Relaxed structures from a DFT study of gaseous ZrCl3; name: zirconium trichloride

They can include metastable forms and fragments. An ion may have rearranged or come apart. Learned potentials proposed many of the starting structures.

The cation of ZrCl3 (3 Cl and 1 Zr atoms, charge +1, singlet), relaxed in ωB97X-D3(BJ):
4
pbc="F F F"
Zr -0.161 -0.078 0.507
Cl 0.618 -2.026 -0.303
Cl -1.92 0.625 -0.704
Cl 1.463 1.478 0.5

The anion of ZrCl3 (3 Cl and 1 Zr atoms, charge -1, singlet), relaxed in ωB97X-D3(BJ):
4
pbc="F F F"
Zr -0.02 -0.005 -0.009
Cl 0.596 -2.324 0.057
Cl -2.2 0.713 -0.701
Cl 1.625 1.616 0.653
